Relaxed structures: P63mc ZnO(10-10) on Pnma YCrO3(110)

3 cells of ZnO(10-10) on 1 of YCrO3(110), with [0001] along [001]; the film is strained by +0.5% and −3.7% in the plane and +2.0% along its normal. The learned potential PET-MAD placed the film on the substrate, for up to three pairs of terminations. DFT then relaxed up to 6 Å on each side of the interface, with the rest of the substrate held and the rest of the film rigid, and the same atoms of each slab alone.

The interface (18 Cr, 102 O, 18 Y and 48 Zn atoms), relaxed in r2SCAN+rVV10:
186
Lattice="5.2268 0 0 0 9.3357 0 0 0 56" pbc="T T F"
O 2.078 7.225 6.82
O 4.452 8.883 7.224
Y 0.064 6.874 7.288
O 4.149 4.808 7.355
Cr 2.823 8.339 8.028
Cr 0.113 3.844 8.293
O 1.427 2.614 8.493
Y 0.035 0.773 8.86
O 0.78 5.459 9.043
O 3.722 7.095 9.245
O 1.074 8.145 9.238
O 3.078 0.525 9.28
Y 2.896 5.063 9.323
O 4.172 3.048 9.604
Cr 2.528 2.13 10.218
Cr 0.091 6.798 10.326
O 0.974 1.17 10.927
O 2.039 3.777 11.136
Y 2.527 8.548 11.093
O 4.239 5.434 11.358
O 1.613 6.509 11.491
O 4.68 8.199 11.562
Y 5.113 3.379 11.701
O 3.603 1.457 11.855
Cr 0 0.481 12.506
Cr 2.613 5.148 12.506
O 1.606 8.839 13.148
Y 0.095 6.888 13.316
O 0.557 2.113 13.461
O 3.621 3.832 13.608
O 1.008 4.828 13.631
O 3.171 6.548 13.778
Y 2.709 1.773 13.924
O 4.219 9.158 14.091
Cr 0 3.512 14.733
Cr 2.613 8.18 14.733
O 1.008 7.203 15.375
Y 2.518 5.252 15.543
O 2.056 0.477 15.689
O 4.219 2.196 15.836
O 1.606 3.192 15.858
O 4.67 4.912 16.005
Y 5.132 0.137 16.151
O 3.621 7.522 16.319
Cr 2.613 1.876 16.96
Cr 0 6.544 16.96
O 1.606 5.567 17.602
Y 0.095 3.616 17.77
O 0.557 8.176 17.916
O 3.621 0.56 18.063
O 1.008 1.556 18.085
O 3.171 3.276 18.232
Y 2.709 7.837 18.378
O 4.219 5.886 18.546
Cr 0 0.24 19.187
Cr 2.613 4.908 19.187
O 1.008 3.931 19.829
Y 2.518 1.98 19.997
O 2.056 6.54 20.143
O 4.219 8.26 20.29
O 1.606 9.256 20.312
O 4.67 1.64 20.459
Y 5.132 6.201 20.605
O 3.621 4.25 20.773
Cr 0.003 3.265 21.411
Cr 2.614 7.947 21.438
O 1.616 2.283 22.062
Y 0.09 0.377 22.267
O 0.538 4.913 22.345
O 3.621 6.607 22.484
O 0.99 7.656 22.549
Y 2.69 4.548 22.764
O 3.164 9.308 22.766
O 4.252 2.6 23.01
Cr 5.206 6.321 23.58
Cr 2.653 1.636 23.699
O 0.979 0.724 24.421
O 2.078 3.263 24.524
O 1.615 5.978 24.569
Y 2.453 8.072 24.593
O 4.286 4.957 24.73
O 4.652 7.747 24.927
Y 5.18 2.9 25.098
O 3.67 1.11 25.307
Cr 2.542 4.777 25.678
Cr 5.096 9.302 25.938
Y 0.056 6.246 26.579
O 1.388 8.352 26.555
O 1.085 4.17 26.72
O 3.007 6.223 26.727
O 4.403 9.25 27.829
O 4.199 3.15 27.977
Zn 2.421 9.237 27.972
Zn 2.269 3.216 28.116
Zn 2.692 6.235 28.632
O 4.692 6.263 28.658
O 1.695 1.513 28.929
Zn 4.915 1.577 28.886
Zn 5.068 4.455 29.23
O 1.922 7.885 29.319
Zn 5.191 8.001 29.289
O 1.818 4.648 29.366
Zn 2.393 1.543 30.83
O 4.385 1.54 30.814
O 4.43 4.606 31.094
O 4.464 7.85 31.094
Zn 2.477 4.62 31.173
Zn 2.511 7.827 31.159
O 1.806 0.086 32.024
Zn 5.07 0.104 32.021
O 1.793 3.007 32.02
Zn 5.053 3.013 32.003
Zn 5.076 6.217 31.993
O 1.815 6.236 32.05
Zn 2.46 3.106 33.869
O 4.428 3.111 33.861
Zn 2.46 6.218 33.869
O 4.428 6.222 33.861
Zn 2.46 9.33 33.869
O 4.428 9.334 33.861
O 1.816 1.553 34.875
Zn 5.073 1.552 34.868
O 1.816 4.665 34.875
Zn 5.073 4.664 34.868
O 1.816 7.777 34.875
Zn 5.073 7.776 34.868
Zn 2.46 1.55 36.724
O 4.428 1.555 36.717
Zn 2.46 4.662 36.724
O 4.428 4.667 36.717
Zn 2.46 7.774 36.724
O 4.428 7.778 36.717
O 1.816 3.109 37.73
Zn 5.073 3.108 37.723
O 1.816 6.221 37.73
Zn 5.073 6.22 37.723
O 1.816 9.333 37.73
Zn 5.073 9.332 37.723
Zn 2.46 3.106 39.579
O 4.428 3.111 39.572
Zn 2.46 6.218 39.579
O 4.428 6.222 39.572
Zn 2.46 9.33 39.579
O 4.428 9.334 39.572
O 1.816 1.553 40.585
Zn 5.073 1.552 40.578
O 1.816 4.665 40.585
Zn 5.073 4.664 40.578
O 1.816 7.777 40.585
Zn 5.073 7.776 40.578
Zn 2.46 1.55 42.434
O 4.428 1.555 42.427
Zn 2.46 4.662 42.434
O 4.428 4.667 42.427
Zn 2.46 7.774 42.434
O 4.428 7.778 42.427
O 1.816 3.109 43.441
Zn 5.073 3.108 43.433
O 1.816 6.221 43.441
Zn 5.073 6.22 43.433
O 1.816 9.333 43.441
Zn 5.073 9.332 43.433
O 4.409 0.001 45.267
Zn 2.438 3.109 45.309
O 4.409 3.113 45.267
Zn 2.438 6.221 45.309
O 4.409 6.225 45.267
Zn 2.438 9.333 45.309
Zn 5.088 1.556 46.219
Zn 5.088 4.668 46.219
Zn 5.088 7.78 46.219
O 1.814 1.554 46.312
O 1.814 4.666 46.312
O 1.814 7.778 46.312
O 4.419 1.561 48.1
O 4.419 4.673 48.1
O 4.419 7.785 48.1
Zn 2.469 1.557 48.245
Zn 2.469 4.669 48.245
Zn 2.469 7.781 48.245
Zn 0.053 0.005 48.786
Zn 0.053 3.117 48.786
Zn 0.053 6.229 48.786
O 1.845 0.002 49.145
O 1.845 3.113 49.145
O 1.845 6.225 49.145

The strained slab of P63mc ZnO(10-10) alone (48 O and 48 Zn atoms), relaxed in r2SCAN+rVV10:
96
Lattice="5.2268 0 0 0 9.3357 0 0 0 34.56" pbc="T T F"
O 4.453 0.004 6.784
O 4.453 3.116 6.784
O 4.454 6.228 6.784
Zn 2.657 0.005 7.133
Zn 2.657 3.116 7.132
Zn 2.658 6.228 7.133
Zn 5.073 1.56 7.693
Zn 5.073 4.672 7.693
Zn 5.073 7.784 7.693
O 1.799 1.56 7.827
O 1.799 4.672 7.827
O 1.799 7.784 7.827
O 4.417 1.558 9.622
O 4.417 4.67 9.622
O 4.417 7.782 9.622
Zn 2.467 1.558 9.711
Zn 2.467 4.67 9.711
Zn 2.467 7.782 9.711
Zn 5.045 0.002 10.623
Zn 5.045 3.114 10.623
Zn 5.045 6.226 10.623
O 1.789 0.002 10.66
O 1.789 3.114 10.66
O 1.789 6.226 10.66
O 4.421 0 12.49
Zn 2.452 3.108 12.498
O 4.421 3.112 12.49
Zn 2.452 6.22 12.498
O 4.421 6.224 12.49
Zn 2.452 9.332 12.498
O 1.808 1.555 13.504
Zn 5.065 1.554 13.496
O 1.808 4.667 13.504
Zn 5.065 4.666 13.496
O 1.808 7.779 13.504
Zn 5.065 7.777 13.496
O 4.421 1.556 15.345
O 4.421 4.668 15.345
O 4.421 7.78 15.345
Zn 2.452 1.552 15.353
Zn 2.452 4.664 15.353
Zn 2.452 7.776 15.353
O 1.808 3.111 16.359
Zn 5.065 3.11 16.352
O 1.808 6.223 16.359
Zn 5.065 6.222 16.352
O 1.808 9.335 16.359
Zn 5.065 9.334 16.352
O 4.421 0 18.2
Zn 2.452 3.108 18.208
O 4.421 3.112 18.2
Zn 2.452 6.22 18.208
O 4.421 6.224 18.2
Zn 2.452 9.332 18.208
O 1.808 1.555 19.214
Zn 5.065 1.554 19.207
O 1.808 4.667 19.214
Zn 5.065 4.666 19.207
O 1.808 7.779 19.214
Zn 5.065 7.777 19.207
Zn 2.452 1.552 21.063
O 4.421 1.556 21.056
Zn 2.452 4.664 21.063
O 4.421 4.668 21.056
Zn 2.452 7.776 21.063
O 4.421 7.78 21.056
O 1.808 3.111 22.069
Zn 5.065 3.11 22.062
O 1.808 6.223 22.069
Zn 5.065 6.222 22.062
O 1.808 9.335 22.069
Zn 5.065 9.334 22.062
Zn 2.431 -0.001 23.937
O 4.402 0.003 23.896
Zn 2.431 3.111 23.937
O 4.402 3.114 23.896
Zn 2.431 6.223 23.937
O 4.402 6.226 23.896
Zn 5.081 1.558 24.847
Zn 5.081 4.67 24.847
Zn 5.081 7.782 24.847
O 1.806 1.556 24.94
O 1.806 4.668 24.94
O 1.806 7.78 24.94
O 4.411 1.563 26.728
O 4.411 4.675 26.728
O 4.411 7.787 26.728
Zn 2.462 1.559 26.874
Zn 2.462 4.671 26.874
Zn 2.462 7.783 26.874
Zn 0.046 0.007 27.415
Zn 0.046 3.119 27.415
Zn 0.046 6.231 27.415
O 1.837 0.003 27.774
O 1.837 3.115 27.774
O 1.837 6.227 27.774

The interface (18 Cr, 102 O, 18 Y and 48 Zn atoms), relaxed in r2SCAN+rVV10:
186
Lattice="5.2268 0 0 0 9.3357 0 0 0 56" pbc="T T F"
O 2.012 0.213 6.745
Y 2.701 2.311 6.713
O 4.929 2.244 6.828
O 3.347 4.389 7.187
Cr 5.004 3.826 7.901
Cr 2.569 8.397 8
O 1.651 2.712 8.549
Y 0.214 0.904 8.638
O 0.524 5.33 8.686
O 3.489 7.09 8.907
O 0.995 8.165 9.02
O 3.304 0.484 9.11
Y 2.624 5.008 9.191
O 4.256 3.02 9.486
Cr 5.185 6.779 9.893
Cr 2.661 2.093 10.14
O 1.068 1.116 10.714
Y 2.512 8.466 10.909
O 2.072 3.731 11.036
O 4.188 5.478 11.105
O 1.552 6.435 11.155
O 4.674 8.172 11.309
Y 5.143 3.454 11.49
O 3.653 1.46 11.681
Cr 0 0.481 12.274
Cr 2.613 5.148 12.274
O 1.606 8.839 12.916
Y 0.095 6.888 13.084
O 0.557 2.113 13.23
O 3.621 3.832 13.377
O 1.008 4.828 13.399
O 3.171 6.548 13.546
Y 2.709 1.773 13.692
O 4.219 9.158 13.859
Cr 0 3.512 14.501
Cr 2.613 8.18 14.501
O 1.008 7.203 15.143
Y 2.518 5.252 15.311
O 2.056 0.477 15.457
O 4.219 2.196 15.604
O 1.606 3.192 15.626
O 4.67 4.912 15.773
Y 5.132 0.137 15.919
O 3.621 7.522 16.087
Cr 2.613 1.876 16.729
Cr 0 6.544 16.729
O 1.606 5.567 17.37
Y 0.095 3.616 17.538
O 0.557 8.176 17.684
O 3.621 0.56 17.831
O 1.008 1.556 17.853
O 3.171 3.276 18
Y 2.709 7.837 18.146
O 4.219 5.886 18.314
Cr 0 0.24 18.956
Cr 2.613 4.908 18.956
O 1.008 3.931 19.597
Y 2.518 1.98 19.765
O 2.056 6.54 19.911
O 4.219 8.26 20.058
O 1.606 9.256 20.08
O 4.67 1.64 20.227
Y 5.132 6.201 20.373
O 3.621 4.25 20.541
Cr 5.223 3.28 21.172
Cr 2.617 7.934 21.19
O 1.587 2.298 21.822
Y 0.082 0.311 21.949
O 0.548 4.902 22.147
O 3.664 6.652 22.298
O 1.035 7.615 22.331
O 3.154 0.011 22.424
Y 2.699 4.618 22.605
O 4.194 2.592 22.712
Cr 2.621 1.642 23.35
Cr 0.062 6.303 23.499
O 1.021 0.694 23.988
Y 2.56 7.985 24.231
O 2.08 3.313 24.402
O 4.252 4.935 24.424
O 1.744 5.944 24.493
Y 5.132 2.877 24.719
O 4.683 7.698 24.7
O 3.671 0.891 24.863
Cr 0.092 9.291 25.434
Cr 2.858 4.681 25.625
O 1.608 8.537 26.303
O 3.706 3.276 26.419
O 0.604 1.633 26.485
Y 2.744 1.252 26.797
O 3.491 5.516 27.653
Zn 0.541 8.513 27.985
O 3.833 8.759 27.987
Zn 0.106 5.423 28.106
Zn 0.214 2.24 28.277
O 3.592 2.152 28.692
Zn 3.008 7.106 28.667
O 1.006 3.921 28.897
Zn 2.997 3.964 28.859
O 1.055 6.887 28.928
O 1.204 0.659 29.128
Zn 3.134 0.482 29.512
O 3.682 7.032 30.647
Zn 0.448 3.93 30.835
O 3.708 4.01 30.785
Zn 0.426 7.006 30.799
Zn 0.538 0.778 30.969
O 3.839 0.743 31.232
O 1.153 2.408 31.849
Zn 3.129 2.458 31.838
O 1.106 5.48 31.84
Zn 3.081 5.528 31.82
Zn 3.086 8.416 31.912
O 1.136 8.485 31.87
Zn 0.489 2.348 33.71
O 3.748 2.352 33.702
Zn 0.489 5.46 33.71
O 3.748 5.464 33.702
Zn 0.489 8.572 33.71
O 3.748 8.576 33.702
O 1.133 0.795 34.716
Zn 3.103 0.794 34.708
O 1.133 3.906 34.716
Zn 3.103 3.906 34.708
O 1.133 7.018 34.716
Zn 3.103 7.017 34.708
Zn 0.489 0.792 36.565
O 3.748 0.796 36.557
Zn 0.489 3.904 36.565
O 3.748 3.908 36.557
Zn 0.489 7.016 36.565
O 3.748 7.02 36.557
Zn 3.103 2.349 37.563
O 1.133 2.351 37.571
O 1.133 5.462 37.571
Zn 3.103 5.461 37.563
O 1.133 8.574 37.571
Zn 3.103 8.573 37.563
Zn 0.489 2.348 39.42
O 3.748 2.352 39.413
Zn 0.489 5.46 39.42
O 3.748 5.464 39.413
Zn 0.489 8.572 39.42
O 3.748 8.576 39.413
O 1.133 0.795 40.426
Zn 3.103 0.794 40.419
O 1.133 3.906 40.426
Zn 3.103 3.906 40.419
O 1.133 7.018 40.426
Zn 3.103 7.017 40.419
Zn 0.489 0.792 42.275
O 3.748 0.796 42.268
Zn 0.489 3.904 42.275
O 3.748 3.908 42.268
Zn 0.489 7.016 42.275
O 3.748 7.02 42.268
Zn 3.103 2.349 43.274
O 1.133 2.351 43.281
O 1.133 5.462 43.281
Zn 3.103 5.461 43.274
O 1.133 8.574 43.281
Zn 3.103 8.573 43.274
Zn 0.511 2.351 45.15
O 3.767 2.354 45.108
Zn 0.511 5.463 45.15
O 3.767 5.466 45.108
Zn 0.511 8.575 45.15
O 3.767 8.578 45.108
Zn 3.088 0.798 46.059
Zn 3.088 3.91 46.059
Zn 3.088 7.022 46.059
O 1.135 0.796 46.152
O 1.135 3.908 46.152
O 1.135 7.02 46.152
O 3.757 0.802 47.94
O 3.757 3.914 47.94
O 3.757 7.026 47.94
Zn 0.48 0.799 48.086
Zn 0.48 3.911 48.086
Zn 0.48 7.023 48.086
Zn 2.896 2.359 48.627
Zn 2.896 5.471 48.627
Zn 2.896 8.582 48.627
O 1.104 2.355 48.986
O 1.104 5.467 48.986
O 1.104 8.579 48.986
